Relaxed structures: LaGaO3/La0.5Y0.5Al0.75Lu0.25O3 on La0.5Y0.5Al0.75Lu0.25O3(001)

Each layer is strained to the substrate's lattice, and an alloy is one ordered cell. In a superlattice, the layers' middles were held while the interfaces relaxed.

Bulk LaGaO3, strained in its (001) plane, started from a⁻a⁻c⁺ tilts (LaGaO3), relaxed in r2SCAN:
{"group": "Pnma", "cell": {"a": 5.435, "b": 7.894, "c": 5.435}, "sites": [["Ga", "4a", 0, 0, 0], ["La", "4c", 0.021, 0.75, 0.4939], ["O", "4c", 0.007, 0.25, 0.0647], ["O", "8d", 0.2222, 0.0353, 0.7227]]}

Bulk LaGaO3, strained in its (001) plane, started from a⁻a⁻c⁻ tilts (LaGaO3), relaxed in r2SCAN:
{"group": "C2/c", "cell": {"a": 9.521, "b": 5.435, "c": 5.435, "beta": 124.09}, "sites": [["Ga", "4d", 0.25, 0.25, 0.5], ["La", "4e", 0, 0.2516, 0.75], ["O", "4e", 0, 0.2953, 0.25], ["O", "8f", 0.2284, 0.042, 0.1864]]}

Bulk La0.5Y0.5Al0.75Lu0.25O3, strained in its (001) plane, started from a⁻a⁻c⁺ tilts (La0.5Y0.5Al0.75Lu0.25O3), relaxed in r2SCAN:
{"group": "P-1", "cell": {"a": 5.435, "b": 5.435, "c": 7.758, "alpha": 90.07, "beta": 90.17, "gamma": 90.0}, "sites": [["Al", "1a", 0, 0, 0], ["Al", "1b", 0, 0, 0.5], ["Al", "1e", 0.5, 0.5, 0], ["La", "2i", 0.0287, 0.5082, 0.7582], ["Lu", "1h", 0.5, 0.5, 0.5], ["O", "2i", 0.0388, 0.9279, 0.2427], ["O", "2i", 0.1796, 0.2827, 0.464], ["O", "2i", 0.2257, 0.272, 0.0371], ["O", "2i", 0.2831, 0.7845, 0.9529], ["O", "2i", 0.293, 0.8286, 0.5527], ["O", "2i", 0.4993, 0.4089, 0.77], ["Y", "2i", 0.4554, 0.0055, 0.2379]]}

Bulk La0.5Y0.5Al0.75Lu0.25O3, strained in its (001) plane, started from a⁻a⁻c⁻ tilts (La0.5Y0.5Al0.75Lu0.25O3), relaxed in r2SCAN:
{"group": "P-1", "cell": {"a": 5.435, "b": 5.435, "c": 7.757, "alpha": 90.07, "beta": 90.17, "gamma": 90.0}, "sites": [["Al", "1a", 0, 0, 0], ["Al", "1b", 0, 0, 0.5], ["Al", "1e", 0.5, 0.5, 0], ["La", "2i", 0.0287, 0.5082, 0.7582], ["Lu", "1h", 0.5, 0.5, 0.5], ["O", "2i", 0.0389, 0.928, 0.2427], ["O", "2i", 0.1796, 0.2827, 0.4641], ["O", "2i", 0.2257, 0.2719, 0.0371], ["O", "2i", 0.2831, 0.7844, 0.9528], ["O", "2i", 0.2931, 0.8286, 0.5527], ["O", "2i", 0.4994, 0.4089, 0.77], ["Y", "2i", 0.4555, 0.0055, 0.2379]]}

A superlattice of the two layers (8 Al, 13 Ga, 18 La, 3 Lu, 72 O and 6 Y atoms), relaxed in r2SCAN:
120
Lattice="5.435 0 0 0 5.435 0 0.0242 -0.0638 46.9894" pbc="T T T"
O 4.025 1.217 0.246
O 4.32 3.904 0.319
O 2.205 2.728 1.807
La 2.771 5.272 1.829
O 0.405 0.186 1.891
Y 5.401 2.448 1.869
O 4.503 3.83 3.462
O 3.906 0.968 3.565
Lu 2.722 2.707 3.884
Al 0.006 5.418 3.868
O 1.538 4.442 4.169
O 0.929 1.581 4.285
La 2.678 0.139 5.879
Y 0.039 2.945 5.914
O 5.044 5.207 5.873
O 3.222 2.692 5.974
O 1.18 1.517 7.392
O 1.487 4.186 7.47
Al 2.726 2.694 7.758
Al 0.009 5.412 7.758
O 3.966 1.203 8.046
O 4.273 3.872 8.123
O 2.233 2.693 9.542
O 0.403 0.182 9.641
Y 5.416 2.447 9.604
La 2.773 5.25 9.633
O 4.516 3.809 11.228
O 3.912 0.942 11.358
Lu 2.731 2.683 11.637
Al 0.013 5.4 11.637
O 1.55 4.423 11.916
O 0.945 1.557 12.045
La 2.688 0.115 13.64
O 5.059 5.183 13.633
O 3.228 2.673 13.731
Y 0.046 2.919 13.67
O 1.191 1.493 15.148
O 1.495 4.161 15.219
Al 2.734 2.673 15.512
Al 0.021 5.387 15.511
O 3.979 1.181 15.8
O 4.283 3.85 15.875
O 2.239 2.679 17.293
O 0.427 0.156 17.391
Y 5.423 2.419 17.351
La 2.788 5.229 17.383
O 4.537 3.793 18.965
O 3.941 0.944 19.065
Lu 2.751 2.668 19.381
Al 0.026 5.389 19.373
O 1.562 4.403 19.699
O 0.971 1.539 19.798
O 5.033 5.175 21.324
La 2.685 0.118 21.428
Y 0.072 2.937 21.375
O 3.282 2.62 21.462
O 1.126 1.534 22.936
O 1.499 4.164 23.003
Ga 2.738 2.669 23.34
Ga 5.422 5.398 23.291
O 3.883 1.106 23.653
O 4.245 3.869 23.662
O 0.393 0.007 25.277
La 5.413 2.538 25.28
O 2.364 2.685 25.29
La 2.772 5.244 25.337
O 3.966 1.158 26.997
O 4.237 3.873 26.985
Ga 2.738 2.649 27.269
Ga 0.028 5.374 27.26
O 1.52 4.151 27.542
O 1.252 1.429 27.556
La 2.711 0.046 29.239
O 3.094 2.621 29.235
La 0.055 2.765 29.231
O 5.107 5.33 29.233
O 1.234 1.446 30.923
O 1.531 4.164 30.923
Ga 2.742 2.654 31.202
Ga 0.024 5.371 31.202
O 3.952 1.144 31.48
O 4.249 3.861 31.48
O 0.376 -0.025 33.175
La 5.426 2.54 33.175
O 2.39 2.692 33.175
La 2.775 5.257 33.175
O 3.952 1.144 34.87
O 4.249 3.861 34.87
Ga 2.742 2.654 35.149
Ga 0.024 5.371 35.149
O 1.234 1.446 35.427
O 1.531 4.164 35.427
La 2.709 0.05 37.122
O 3.093 2.615 37.122
La 0.057 2.768 37.122
O 5.107 5.333 37.122
O 1.231 1.448 38.817
O 1.536 4.166 38.822
Ga 2.742 2.651 39.095
Ga 0.023 5.37 39.099
O 3.948 1.138 39.372
O 4.252 3.855 39.376
O 0.371 -0.024 41.071
La 5.425 2.538 41.076
O 2.39 2.679 41.068
La 2.769 5.258 41.065
O 3.959 1.147 42.777
O 4.228 3.873 42.759
Ga 2.738 2.649 43.035
Ga 5.452 5.361 43.061
O 1.243 1.424 43.323
O 1.511 4.141 43.305
La 2.712 0.037 44.974
O 3.099 2.631 45.009
La 0.063 2.75 45.033
O 5.104 5.3 45.061
O 1.248 1.379 46.639
O 1.525 4.186 46.659
Ga 2.746 2.637 46.934
Al 0.063 5.352 46.977
